Relaxed structures: I-42d CdSnP2(110) on I-42d CuInSe2(110)

1 cell of CdSnP2(110) on 1 of CuInSe2(110), with [1-11] along [1-11]; the film is strained by +0.4% and −2.1% in the plane and +0.4% along its normal. The learned potential PET-MAD placed the film on the substrate, for up to three pairs of terminations. DFT then relaxed up to 6 Å on each side of the interface, with the rest of the substrate held and the rest of the film rigid, and the same atoms of each slab alone.

The interface (11 Cd, 11 Cu, 11 In, 22 P, 22 Se and 11 Sn atoms), relaxed in r2SCAN+rVV10:
88
Lattice="7.1032 0 0 -2.3901 6.689 0 0 0 57.6" pbc="T T F"
Se 2.552 0.927 6.747
Se 4.715 4.078 6.914
Cu 2.667 3.074 7.636
In -1.908 6.515 7.619
Cu 3.309 0.126 8.856
Se 1.193 4.343 8.96
In 5.916 3.265 9.061
Se 5.732 0.689 9.192
Se 2.285 0.762 10.96
In 2.359 3.377 11.084
Cu 4.705 6.684 11.067
Se 4.801 4.273 11.218
Se 5.988 0.937 13.008
In 3.552 0 13.132
Cu -1.195 3.345 13.132
Se 1.099 4.08 13.255
Se 4.65 4.08 15.054
In 0 0 15.178
Cu 2.357 3.345 15.178
Se 2.436 0.937 15.301
Se 1.241 4.282 17.1
Cu 3.552 0 17.223
In -1.195 3.345 17.223
Se 5.845 0.735 17.347
Se 2.294 0.735 19.145
Cu 0 0 19.269
In 2.357 3.345 19.269
Se 4.793 4.282 19.392
Se 5.988 0.937 21.191
In 3.552 0 21.314
Cu -1.195 3.345 21.314
Se 1.099 4.08 21.438
Se 4.641 4.095 23.206
Cu 2.361 3.339 23.347
In 0.002 0.014 23.367
Se 2.444 0.941 23.493
Se 1.243 4.308 25.242
In -1.177 3.355 25.342
Cu 3.557 0.029 25.437
Se 5.866 0.761 25.548
Se 2.315 0.803 27.359
Se 4.738 4.379 27.418
In 2.299 3.444 27.467
Cu -0.031 0.134 27.59
P 5.967 0.845 29.382
Sn 3.584 0.044 29.544
P 1.141 4.257 29.517
Cd 5.891 3.363 29.643
Sn 7.058 0.114 31.542
P 2.336 0.912 31.549
Cd 2.292 3.453 31.635
P 4.682 4.297 31.66
P 5.918 0.944 33.639
Cd 3.503 0.129 33.696
Sn 5.858 3.446 33.706
P 1.116 4.27 33.742
Cd 7.046 0.113 35.793
P 2.347 0.957 35.827
Sn 2.302 3.456 35.795
P 4.673 4.255 35.762
Sn 3.498 0.112 37.893
P 5.87 0.91 37.926
Cd 5.849 3.457 37.895
P 1.15 4.301 37.861
Sn 7.049 0.112 39.994
P 2.317 0.911 39.961
Cd 2.3 3.458 39.992
P 4.704 4.301 40.026
Cd 3.492 0.112 42.094
P 5.897 0.957 42.06
Sn 5.855 3.456 42.092
P 1.123 4.254 42.124
Cd 7.046 0.113 44.191
P 2.347 0.957 44.224
Sn 2.302 3.456 44.193
P 4.673 4.255 44.16
Sn 3.52 0.114 46.267
P 5.902 0.888 46.325
Cd 5.869 3.436 46.253
P 1.174 4.292 46.294
P 2.328 0.943 48.317
Sn -0.013 0.059 48.407
P 4.683 4.241 48.406
Cd 2.24 3.493 48.536
Cd 1.396 6.517 50.046
Sn -0.823 3.285 50.052
P 6.077 0.859 50.572
P 1.262 4.152 50.86

The strained slab of I-42d CdSnP2(110) alone (11 Cd, 22 P and 11 Sn atoms), relaxed in r2SCAN+rVV10:
44
Lattice="7.1032 0 0 -2.3901 6.689 0 0 0 35.84" pbc="T T F"
P 1.298 4.206 7.028
P 6.022 0.774 7.339
Cd -0.872 3.277 7.861
Sn 1.422 6.449 7.878
Cd 2.25 3.531 9.365
Sn 0.006 0.098 9.5
P 2.362 0.97 9.503
P 4.69 4.281 9.588
P 5.937 0.937 11.582
Sn 5.864 3.439 11.644
P 1.139 4.245 11.62
Cd 3.527 0.114 11.655
Cd 7.052 0.121 13.72
Sn 2.308 3.464 13.722
P 4.679 4.263 13.688
P 2.353 0.965 13.753
Sn 3.504 0.12 15.819
Cd 5.855 3.465 15.822
P 1.156 4.31 15.788
P 5.876 0.918 15.852
Sn 7.055 0.12 17.92
P 2.323 0.919 17.887
Cd 2.305 3.466 17.918
P 4.71 4.309 17.952
Cd 3.498 0.12 20.02
P 5.903 0.965 19.986
Sn 5.86 3.465 20.018
P 1.129 4.262 20.051
Cd 7.052 0.121 22.117
Sn 2.308 3.464 22.119
P 4.679 4.263 22.086
P 2.353 0.965 22.151
Sn 3.526 0.122 24.194
Cd -1.228 3.444 24.179
P 1.179 4.3 24.221
P 5.908 0.896 24.252
P 2.334 0.951 26.243
Sn -0.007 0.068 26.334
P 4.689 4.249 26.332
Cd 2.246 3.501 26.463
Sn -0.817 3.293 27.978
Cd 1.402 6.525 27.972
P 6.083 0.868 28.498
P 1.268 4.16 28.787
